Relaxed surfaces of Ag5BiTe24V5CuCs12 (P1)

Miller indices refer to the conventional cell with roughly a = 6.3 Å, b = 22.8 Å, c = 13.5 Å, alpha = 87.0°, beta = 78.0°, gamma = 81.9°. A slab's termination, or an adsorbate's site, needn't be the most stable one. Unless it was free, the lattice is the bulk crystal's, which may come from another functional.

A (001) slab (5 Ag, 1 Bi, 12 Cs, 1 Cu, 24 Te and 5 V atoms), relaxed in r2SCAN+rVV10 with the first 19 atoms held:
48
Lattice="6.2793 0 0 2.877 22.6344 0 0 0 26.8618" pbc="T T F"
Ag 8.757 22.526 11.13
Te 7.319 8.971 11.702
Te 7.725 13.515 11.699
Te 4.242 16.424 11.739
Te 4.478 6.127 11.804
Cs 4.365 11.211 12.027
Te 4.461 20.877 12.009
Te 4.269 1.836 12.092
Cs 7.498 18.641 12.088
Cs 1.204 3.917 12.255
Cs 2.914 14.879 15.011
Cs 6.038 7.513 15.085
Cs 5.942 22.569 15.194
Te 5.957 12.582 15.315
Te 6.172 17.114 15.294
Te 2.604 20.156 15.336
Te 2.792 5.247 15.433
Te 2.965 9.757 15.367
Te 6.36 2.234 15.516
Te 0.193 0.355 8.132
Cs 7.515 11.241 8.497
Cs 4.547 18.719 8.56
Cs 4.194 3.709 8.692
Te 4.544 8.932 8.677
Te 4.228 13.507 8.693
Te 7.795 16.492 8.696
Te 7.687 20.892 8.737
Te 0.941 5.893 8.782
Bi 2.795 0.075 10.193
Ag 2.738 7.469 10.154
V 5.889 7.489 10.235
V 2.859 14.979 10.202
Ag 6 15.01 10.171
V 4.463 11.193 16.806
Cu 7.603 11.198 16.769
Ag 4.397 18.629 16.755
V 7.526 18.624 16.824
Ag 4.568 3.765 16.931
V 1.44 3.763 16.99
Te 2.945 12.598 18.234
Te 5.987 9.837 18.274
Te 2.65 17.163 18.31
Te 6.137 20.071 18.339
Te 2.828 2.304 18.496
Te 6.32 5.249 18.461
Cs 5.956 14.871 18.527
Cs 3.005 7.533 18.625
Cs 9.086 22.458 18.553

A (001) slab (5 Ag, 1 Bi, 12 Cs, 1 Cu, 24 Te and 5 V atoms), relaxed in r2SCAN+rVV10 with the first 18 atoms held:
48
Lattice="6.2793 0 0 2.877 22.6344 0 0 0 26.7477" pbc="T T F"
Te 6.43 12.993 11.408
Te 3.192 10.224 11.453
Te 6.147 17.506 11.47
Te 3.354 20.424 11.51
Te 3.531 5.684 11.614
Te 6.331 2.733 11.687
Cs 3.164 15.224 11.747
Cs 3.439 0.126 11.804
Cs 6.526 7.868 11.851
Te 0.088 0.428 14.492
Cs 7.517 11.283 14.722
Cs 4.14 3.756 14.848
Cs 4.586 18.723 14.785
Te 4.535 8.954 15.002
Te 4.239 13.491 15.007
Te 7.81 16.503 15.012
Te 0.921 5.892 15.083
Te 7.712 20.846 15.075
Cs 6.41 15.26 8.226
Cs 3.245 7.874 8.327
Te 3.404 17.542 8.434
Cs 0.28 0.31 8.505
Te 6.455 10.14 8.548
Te 3.167 12.953 8.489
Te 6.112 20.544 8.512
Te 6.265 5.591 8.584
Te 3.559 2.614 8.684
Ag 7.886 18.995 9.943
V 1.669 11.58 9.967
Cu 4.816 11.582 9.96
V 4.756 19 9.97
Ag 1.792 4.173 10.112
V 4.92 4.156 10.144
Ag 2.734 7.451 16.436
V 2.866 14.973 16.529
Ag 6.006 15.015 16.456
Bi 2.849 0.065 16.603
V 5.89 7.494 16.558
Ag 8.771 22.516 17.403
Te 7.325 8.968 18.001
Te 7.725 13.526 18.011
Te 4.487 6.144 18.119
Te 4.243 16.401 18.06
Cs 4.375 11.227 18.228
Te 4.449 20.838 18.326
Te 4.318 1.846 18.415
Cs 7.502 18.623 18.411
Cs 1.236 3.975 18.638

A (031) slab (10 Ag, 2 Bi, 24 Cs, 2 Cu, 48 Te and 10 V atoms), relaxed in r2SCAN+rVV10 with the first 30 atoms held:
96
Lattice="6.2793 0 0 -1.3159 44.8562 0 0 0 28.1257" pbc="T T F"
Te 2.681 23.929 11.367
Te 0.921 1.498 11.474
Te 0.73 31.33 11.589
Te -0.299 11.724 12.554
Te 5.015 41.859 12.618
Te 4.478 4.263 12.716
Te 4.234 19.049 12.803
Te 5.444 26.565 12.792
Cs 6.038 7.807 13.072
Te 3.759 34.185 13.113
Cs 4.14 0.267 13.236
Cs 4.026 15.1 13.191
Cs -0.576 22.609 13.193
Cs -1.039 37.792 13.154
Cs 3.884 30.058 13.314
Cs 3.035 10.944 14.812
Cs 1.204 3.601 14.872
Cs 2.462 25.714 14.928
Cs 0.875 18.232 14.983
Cs 2.123 40.713 14.963
Cs 0.517 33.183 15.112
Te 2.792 7.028 15.227
Te 1.901 36.76 15.339
Te 1.045 14.23 15.369
Te 2.466 21.775 15.355
Te 0.829 29.194 15.37
Te -1.228 43.217 15.987
Te 4.269 2.46 16.62
Te 0.041 9.689 16.616
Te 3.828 16.874 16.793
Cs -0.86 44.485 8.311
Cs 3.171 37.237 8.368
Cs -0.137 14.331 8.518
Cs 4.112 6.862 8.562
Cs 3.858 21.746 8.557
Cs -0.546 29.227 8.642
Te 4.96 40.568 8.581
Te 4.533 2.859 8.724
Te 5.959 10.354 8.739
Te 5.356 25.362 8.702
Te 4.328 17.79 8.753
Te 2.298 31.924 9.409
Te 0.042 36.015 9.965
Te 2.279 43.253 9.987
Te 2.984 12.976 10.059
Te 0.973 5.532 10.151
Te 0.707 20.486 10.235
Te 2.648 27.973 10.29
Cu 1.317 11.048 10.641
V 4.476 11.038 10.645
Bi 4.981 33.463 10.625
Ag 0.485 41.221 10.568
V 3.629 41.22 10.612
Ag 2.725 3.458 10.73
V 5.859 3.528 10.748
Ag 2.517 18.447 10.73
Ag 0.869 25.9 10.725
V 5.642 18.433 10.797
V 4.046 25.949 10.774
Te 2.955 9.146 11.322
Ag 1.768 34.405 11.276
Te 2.238 39.237 11.333
Te 0.768 16.447 11.46
Te -0.572 24.319 16.662
Te 3.577 31.793 16.836
Te -0.876 39.303 16.803
V 1.426 7.684 17.263
Ag 4.547 7.678 17.267
V 0.962 22.418 17.286
Cu 4.076 22.401 17.292
Bi 2.725 0.07 17.356
Ag 5.578 14.837 17.424
V 2.418 14.875 17.406
V 2.193 29.78 17.429
Ag 5.352 29.764 17.431
V 0.535 37.311 17.404
Ag 3.65 37.264 17.414
Te 0.067 5.664 17.883
Te -0.526 20.473 17.859
Te 3.76 12.839 18.024
Te 3.548 27.733 17.977
Te -0.801 35.256 17.979
Ag 5.793 0.78 18.093
Te 3.443 42.783 18.178
Te 2.445 23.075 19.204
Te 2.771 8.336 19.281
Te 1.075 15.53 19.422
Te 1.885 37.915 19.439
Cs 2.623 19.134 19.503
Te 0.845 30.375 19.459
Cs 3.167 4.352 19.615
Cs 0.412 26.421 19.608
Cs 2.339 33.988 19.643
Cs 0.633 11.596 19.72
Cs 0.269 41.404 19.697
Te 1.563 0.656 19.884

A (03-1) slab (10 Ag, 2 Bi, 24 Cs, 2 Cu, 48 Te and 10 V atoms), relaxed in r2SCAN+rVV10 with the first 26 atoms held:
96
Lattice="6.2793 0 0 0.7906 45.9919 0 0 0 27.8306" pbc="T T F"
Te 6.283 9.741 11.371
Te 4.53 14.86 12.63
Te 4.944 30.112 12.571
Te 4.056 37.77 12.618
Te 3.641 22.586 12.663
Cs 4.728 18.865 12.912
Cs 3.617 26.512 12.939
Cs 5.288 34.087 12.855
Cs 4.14 3.436 12.992
Te 3.531 7.201 12.971
Cs 3.25 11.211 13.13
Cs 3.856 41.761 13.158
Te 5.06 45.399 13.182
Cs 1.921 30.959 14.649
Cs 1.577 15.74 14.715
Cs 6.655 23.449 14.748
Te 2.135 34.937 14.822
Cs 0.739 38.726 14.771
Te 0.921 4.339 14.943
Te 1.45 19.762 14.949
Cs 1.204 0.343 15.048
Cs 0.246 8.127 14.963
Te 0.595 27.425 14.999
Te 6.455 12.129 15.197
Te 0.871 42.674 15.293
Te 3.667 36.581 16.418
Te 4.567 0.325 8.329
Cs 5.334 27.246 8.443
Cs 3.637 34.933 8.411
Cs 5.432 42.39 8.37
Te 4.441 15.855 8.506
Te 4.907 31.229 8.477
Te 4.092 38.846 8.515
Cs 3.177 4.289 8.637
Cs 4.906 11.874 8.578
Cs 3.449 19.69 8.619
Te 3.645 23.652 8.74
Te 3.623 8.136 8.81
Te 6.167 2.1 9.726
Te 2.201 28.625 10.038
Te 6.787 36.258 10.077
Te 1.776 13.268 10.171
Te 6.613 21.122 10.242
Te 2.291 43.625 10.158
Ag 6.249 15.343 10.525
V 3.574 30.674 10.53
Ag 6.696 30.696 10.513
Te 6.336 5.611 10.572
V 3.129 15.351 10.587
Ag 2.302 38.322 10.555
V 5.427 38.316 10.577
Bi 2.722 0.136 10.732
Cu 2.024 23.08 10.694
V 5.132 23.106 10.688
Ag 1.827 7.732 10.863
V 4.932 7.666 10.916
Ag 6.526 45.303 10.906
Te 1.731 17.384 11.112
Te 2.207 32.714 11.121
Te 6.667 25.035 11.202
Te 6.812 40.341 11.191
Te 4.912 17.222 16.454
Te 3.381 24.875 16.509
Te 5.125 32.242 16.465
Te 4.44 1.898 16.648
Te 3.21 9.692 16.717
Te 3.673 40.184 16.892
Ag 2.687 3.995 17.044
V 6.34 19.229 16.999
Ag 3.175 19.276 17.046
V 5.861 3.915 17.069
V 1.97 26.891 17.061
Ag 5.133 26.929 17.087
V 1.67 11.632 17.18
Cu 4.844 11.66 17.177
Bi 6.422 34.665 17.213
V 2.255 42.216 17.372
Ag 5.422 42.263 17.4
Te 4.538 6.014 17.499
Te 5.007 21.306 17.49
Te 3.153 13.616 17.604
Te 3.313 28.954 17.585
Ag 3.156 33.791 17.569
Te 3.592 44.306 17.811
Te 0.946 3.434 19.119
Te 6.462 11.118 19.137
Te 1.385 18.678 19.06
Te 0.634 26.331 19.11
Cs 1.415 7.378 19.217
Cs 6.267 15.039 19.209
Cs 1.874 22.633 19.171
Cs 6.495 30.302 19.381
Cs 1.696 37.96 19.387
Cs 6.722 45.705 19.401
Te 0.92 41.756 19.454
Te 1.52 34 19.716

A (012) slab (10 Ag, 2 Bi, 24 Cs, 2 Cu, 48 Te and 10 V atoms), relaxed in r2SCAN+rVV10 with the first 52 atoms held:
96
Lattice="6.2793 0 0 2.2633 46.768 0 0 0 32.0942" pbc="T T F"
Te 2.965 10.789 12.461
Te 3.922 33.191 12.638
Cs 6.038 8.556 12.82
Te 2.656 18.683 13.199
Cs 6.885 43.439 13.172
Cu 1.326 12.57 13.407
V 4.458 12.575 13.427
Te 3.628 41.214 13.459
Te 6.587 30.275 13.575
Te 2.792 6.479 13.79
Cs 3.527 28.158 13.949
Cs 5.953 16.57 14.106
Te 7.111 38.411 14.237
Te 2.939 14.334 14.407
Ag 2.115 32.16 14.442
Te 5.754 24.864 14.541
V 5.273 32.222 14.535
Te 6.36 3.611 14.715
Cs 3.065 1.313 15.051
Te 5.981 11.689 15.227
Cs 3.752 36.29 15.199
Te 6.705 34.05 15.515
Ag 4.587 5.498 15.633
V 1.436 5.508 15.685
Te 4.221 22.901 15.723
Te 8.269 45.805 15.864
Cs 1.095 20.781 16.04
Cs 3.035 9.539 16.269
Te 3.864 31.348 16.411
Bi 2.217 25.092 16.585
Te 6.32 7.376 16.655
Te 5.558 42.874 16.678
Te 4.32 18.715 16.881
Cs 2.301 40.649 17.033
Ag 5.266 25.175 17.513
Cs 6.87 29.353 17.464
Te 2.84 4.565 17.553
Te 7.028 15.822 17.721
Ag 3.776 44.73 17.658
V 6.918 44.73 17.712
Te 3.655 27.311 17.892
Te 5.343 38.529 17.97
Cs 4.026 13.622 18.067
Cs 6.227 2.095 18.397
Ag 2.514 17.694 18.693
V 5.655 17.669 18.755
Te 7.25 23.838 18.82
Te 2.351 35.832 18.813
Te 5.528 46.538 18.771
Te 1.045 11.466 18.99
Cs 5.425 33.599 19.171
Te 8.321 43.726 19.551
Te 2.642 46.06 8.093
Te 2.512 20.566 9.433
Te 7.037 44.714 9.515
Cs 3.924 42.503 9.686
Bi 2.757 0.109 10.095
Te 6.139 17.71 10.313
Te 7.18 40.413 10.522
Cs 2.917 15.6 10.686
Cs 1.17 4.146 11.139
Ag 4.356 19.596 11.227
V 1.22 19.574 11.311
Ag 5.748 0.122 11.411
Te 3.616 37.554 11.354
Te 4.289 2.355 11.562
Te 5.952 13.468 11.621
Cs 6.89 35.354 11.796
Cs 2.954 23.301 12.016
Te 6.115 21.387 12.398
V 2.246 39.393 12.389
Ag 5.384 39.415 12.355
Te 3.9 45.572 12.37
Cs 3.996 21.579 19.51
Te 7.035 19.479 19.836
V 3.845 37.616 19.789
Cu 6.989 37.609 19.754
Te 3.81 8.616 19.858
Te 2.154 31.577 20.075
Cs 0.703 6.702 20.302
Cs 5.358 41.578 20.433
Te 4.245 16.704 20.587
Te 2.326 39.369 20.765
Ag 5.607 10.446 20.891
V 2.47 10.516 20.872
Te 5.712 28.694 20.998
Cs 0.864 14.481 21.485
Cs 2.537 26.7 21.453
Te 5.365 36.735 21.578
Te 3.877 12.363 21.841
Ag 3.901 30.554 21.953
V 7.047 30.607 21.983
Cs 2.384 34.593 22.587
Te 1.154 9.595 22.761
Te 5.635 32.445 22.958
Te 2.107 29.693 23.854

A (01-2) slab (10 Ag, 2 Bi, 24 Cs, 2 Cu, 48 Te and 10 V atoms), relaxed in r2SCAN+rVV10 with the first 50 atoms held:
96
Lattice="6.2793 0 0 2.9655 47.4976 0 0 0 31.5989" pbc="T T F"
Te 4.239 13.404 12.346
Cs 3.003 38.74 12.537
Cs 1.204 3.222 13.113
Te 1.531 16.298 13.184
Te 6.408 28.592 13.182
V 4.546 34.711 13.235
Cu 7.694 34.718 13.216
Te 4.478 5.47 13.29
Te 6.261 40.81 13.427
Cs 4.586 18.494 13.579
Te 1.039 8.232 13.978
Cs 3.123 30.626 14.013
V 2.867 14.412 14.207
Ag 6.005 14.466 14.168
Te 6.069 33 14.282
Te 8.971 43.722 14.307
Te 1.433 20.454 14.444
Te 2.965 22.745 14.496
Cs 6.031 46.08 14.838
Cs 4.365 10.295 14.909
Te 3.028 35.673 15.004
Te 1.446 12.6 15.231
Ag 4.478 41.854 15.248
V 7.621 41.826 15.293
Te 0.081 0.704 15.782
Cs 7.017 25.845 15.757
Cs 6.041 37.724 15.945
Te 4.242 15.385 16.073
Bi 5.707 21.844 16.345
Te 2.744 39.994 16.31
Te 2.792 3.622 16.535
Te 3.798 27.833 16.574
Cs 6.038 5.896 16.826
Cs 1.219 17.419 17.021
Ag 2.477 21.418 17.173
Te 6.231 42.787 17.155
Te 7.412 30.798 17.342
V 1.436 1.788 17.617
Ag 4.587 1.807 17.568
Te 4.461 19.59 17.563
Te 2.965 7.974 17.718
Cs 4.115 33.114 17.716
Cs 2.913 44.951 18.083
Ag 5.606 28.962 18.314
Te 5.957 10.704 18.448
V 2.484 28.966 18.426
Te 7.146 23.02 18.635
Te 7.116 35.157 18.6
Te 5.806 47.489 18.69
Cs 2.914 12.996 18.791
Te 5.529 0.599 7.935
Te 1.085 1.973 9.39
Cs 4.186 4.169 9.474
Te 6.562 26.496 9.519
Bi 6.1 47.335 9.923
Te 0.942 6.158 10.318
Te 2.922 29.381 10.281
Cs 6.135 31.571 10.614
Cs 7.717 43.281 10.787
Te 4.535 9.06 11.073
Ag 4.723 27.544 11.27
Ag 3.081 47.26 11.33
V 7.849 27.565 11.365
Te 4.604 45.068 11.383
Cs 1.248 11.282 11.52
Te 3.06 33.722 11.47
Cs 6.156 23.655 11.972
Ag 2.751 7.231 12.087
Te 4.244 1.156 12.195
V 5.885 7.235 12.16
Te 6.044 36.456 12.194
Te 2.973 25.791 12.516
Te 6.326 2.82 19.439
Cs 4.114 25.15 19.412
Te 4.384 38.056 19.385
Cu 1.327 8.974 19.464
V 4.469 8.956 19.496
Te 6.198 15.041 19.639
Te 7.35 27.236 19.566
Cs 7.506 40.039 19.843
Te 3.908 29.979 20.225
Cs 2.989 4.995 20.258
Ag 2.567 36.252 20.445
Te 5.994 7.245 20.533
Te 2.634 17.973 20.493
V 5.712 36.178 20.457
Cs 5.826 20.027 21.082
Cs 7.279 32.185 21.105
Te 2.956 9.908 21.257
V 1.305 16.06 21.515
Ag 4.45 16.131 21.479
Te 4.292 34.369 21.474
Cs 5.968 12.062 22.185
Te 7.035 37.149 22.315
Te 2.723 14.248 22.521
Te 6.249 16.991 23.381

A (011) slab (5 Ag, 1 Bi, 12 Cs, 1 Cu, 24 Te and 5 V atoms), relaxed in r2SCAN+rVV10 with the first 28 atoms held:
48
Lattice="6.2793 0 0 -0.6137 25.8359 0 0 0 31.961" pbc="T T F"
Te 0.176 4.644 13.499
Cs 3.164 10.652 13.672
Te 1.433 17.185 13.683
Cs 4.081 23.868 13.785
V 1.669 6.612 13.997
Cu 4.817 6.603 13.978
Bi 5.707 19.521 13.981
Cs 3.25 2.567 14.396
Te 0.151 8.558 14.514
Cs 4.586 15.209 14.512
Te 0.867 21.993 14.702
Ag 2.477 19.83 14.86
Te 0.003 0.793 15.847
Te 1.531 13.412 15.835
Te 3.192 6.196 15.959
Te 4.461 18.856 16.456
Te 4.239 10.815 17.361
Te 2.958 24.076 17.449
Cs 0.246 4.368 17.498
Cs 1.219 16.97 17.659
Ag -0.274 12.868 17.842
Ag 1.798 0.295 17.875
V 4.927 0.317 17.922
V 2.867 12.859 17.909
Cs 1.238 8.768 18.237
Cs -0.337 21.931 18.34
Te 3.531 2.367 18.403
Te 4.242 14.883 18.485
Te -0.223 13.359 8.239
Te 3.358 10.83 9.732
Cs 0.209 16.715 9.989
Ag 1.591 12.881 10.249
V 4.74 12.853 10.285
Cs 0.129 8.843 10.598
Te 3.375 14.897 10.881
Te 3.165 7.03 12.023
Te 3.021 18.785 12.102
Te -0.129 12.377 12.346
Te 4.573 6.87 19.593
Te 1.46 12.37 19.924
Te -0.6 25.676 19.955
Te 0.998 4.27 21.193
Cs 4.35 10.369 21.318
Ag 2.815 6.304 21.645
V 5.958 6.377 21.676
Cs 4.155 2.448 22.108
Te 1.097 8.395 22.178
Te 4.607 5.954 23.706

A (02-1) slab (10 Ag, 2 Bi, 24 Cs, 2 Cu, 48 Te and 10 V atoms), relaxed in r2SCAN+rVV10 with the first 61 atoms held:
96
Lattice="6.2793 0 0 -2.7001 35.1596 0 0 0 36.1324" pbc="T T F"
Cs 3.164 13.748 12.936
Te 1.673 22.658 13.076
Bi 2.919 25.215 13.249
Cs 6.038 1.42 13.594
Ag -0.311 24.412 13.722
Te 4.239 10.161 13.812
Te 3.62 32.61 14.175
Cs 4.365 6.164 14.32
Te -0.133 15.473 14.456
Ag 1.601 17.614 14.55
V 4.744 17.565 14.574
Te -0.185 19.695 14.751
Cs -2.051 28.912 14.887
Te 2.965 2.703 15.457
Te 1.446 7.942 15.823
Te 4.358 24.987 15.814
V 2.867 10.02 15.924
Ag -0.274 10.087 15.92
Cs 0.335 33.886 15.963
Te 1.531 12.161 16.064
Cs 3.154 21.406 16.458
Te 1.01 30.158 16.638
Te 3.354 17.385 16.661
Te 5.981 0.591 17.457
Cu 1.326 2.613 17.472
V 4.458 2.596 17.485
Te -0.323 4.621 17.532
Cs 1.293 26.25 17.476
Cs 4.586 13.807 17.57
Te 4.242 9.847 18.021
Te 0.169 22.696 18.389
Cs 0.036 18.72 18.601
Ag 2.817 30.184 18.713
Te -1.713 28.057 18.825
V -0.304 30.127 18.809
Te -1.656 32.256 18.87
Cs 2.914 6.377 19.044
Te 1.433 15.004 19.348
Te 2.939 2.467 19.494
Cs 1.219 11.062 19.908
Cs 1.326 34.015 20.422
Te 2.929 20.542 20.469
V 1.525 22.634 20.519
Ag -1.604 22.677 20.488
Te 2.965 16.913 20.614
Te 2.88 24.763 20.583
Te -0.107 7.652 20.901
Te 1.128 30.026 20.881
Cs 5.953 3.698 21.385
Te 4.461 12.608 21.524
Bi -0.572 15.165 21.698
Cs -0.153 26.53 22.043
Ag 2.477 14.363 22.17
Te 0.748 0.111 22.26
Te 0.129 22.56 22.623
Cs -1.826 31.273 22.769
Te 2.656 5.423 22.904
V 1.253 7.516 23.022
Ag 4.389 7.564 22.999
Te 2.604 9.645 23.2
Cs 0.738 18.863 23.335
Te 1.061 5.013 8.339
Cs 1.513 1.163 8.964
Te 3.748 32.76 9.922
Te 4.655 2.769 10.328
V -0.289 4.907 10.41
Ag 2.845 4.856 10.431
Te 4.582 7.003 10.455
Cs 3.331 28.946 10.488
Te -1.464 24.986 10.895
Cs -1.481 21.13 11.559
Cs 1.346 8.535 11.921
Te 0.086 26.965 12.03
Ag 1.933 32.749 11.995
Te 0.171 30.606 12.129
V -1.236 32.693 12.088
Te 0.115 34.815 12.189
Te 3.409 17.678 12.448
Te 1.086 4.806 12.558
Te 3.071 27.891 23.815
Te 1.514 33.071 24.212
Te 0.844 14.999 24.258
Ag 2.477 0.038 24.409
V 2.94 35.143 24.374
Te 4.307 2.119 24.475
Cs 3.019 24.152 24.508
Cs -0.474 11.281 24.758
Te -0.109 7.336 25.116
Cu 1.437 27.802 25.839
Cs 1.163 3.702 25.924
Te -0.183 25.767 25.855
V -1.72 27.766 25.883
Te -0.245 29.804 25.965
Te -2.011 34.984 26.499
Cs 2.866 31.449 27.351
Te 3.058 27.621 27.849

A (01-1) slab (5 Ag, 1 Bi, 12 Cs, 1 Cu, 24 Te and 5 V atoms), relaxed in r2SCAN+rVV10 with the first 27 atoms held:
48
Lattice="6.2793 0 0 0.0884 26.4931 0 0 0 31.3404" pbc="T T F"
Te 3.168 15.272 13.141
Cs 4.71 22.134 13.339
Cs 0.246 9.185 13.534
Bi 2.83 0.101 13.727
V 1.669 13.338 13.743
Cu 4.817 13.349 13.725
Cs 0.126 17.418 14.015
Cs 4.14 4.127 14.1
Te 3.192 11.428 14.356
Te 1.673 24.115 14.378
Ag 5.968 25.984 14.431
Te 0.921 5.867 15.363
Te 3.383 19.219 15.368
Te 0.151 13.856 15.688
Te 4.269 0.703 16.23
Te 4.535 8.567 16.809
Te 6.094 21.841 16.911
Cs 3.164 15.626 17.087
Ag 2.729 6.553 17.321
Cs 1.204 2.43 17.403
V 5.886 6.53 17.43
Ag 1.601 19.804 17.384
V 4.744 19.766 17.422
Cs 1.238 10.729 17.719
Te 6.147 17.746 17.978
Cs 3.154 24.007 17.983
Te 4.478 4.573 18.105
Te 3.677 6.17 8.285
Te 0.057 8.792 9.644
Cs 3.264 2.776 9.901
Ag 1.858 6.793 10.249
V 4.98 6.787 10.315
Cs 3.265 10.867 10.471
Te 0.103 4.795 11.028
Te 4.81 25.588 11.598
Te 0.184 12.79 11.793
Te 0.015 1.329 12.049
Te 3.559 7.42 12.325
Te 4.235 12.54 18.981
Te 1.03 7.092 19.42
Te 3.383 20.278 19.454
Te 1.547 15.2 20.498
Cs 4.419 9.082 20.765
Ag 5.992 13.187 21.008
V 2.862 13.105 21.053
Cs 4.684 17.063 21.46
Te 1.428 11.119 21.627
Te 4.211 13.59 23.073
